Relaxed crystal structures

CuGa2O4 (Imma), relaxed in r2SCAN+U:
{"group": "Imma", "cell": {"a": 5.684, "b": 5.791, "c": 8.681}, "sites": [["Cu", "4c", 0.25, 0.25, 0.25], ["Ga", "4a", 0, 0, 0], ["Ga", "4e", 0, 0.25, 0.6398], ["O", "8h", 0, 0.0138, 0.2329], ["O", "8i", 0.2354, 0.25, 0.9874]]}
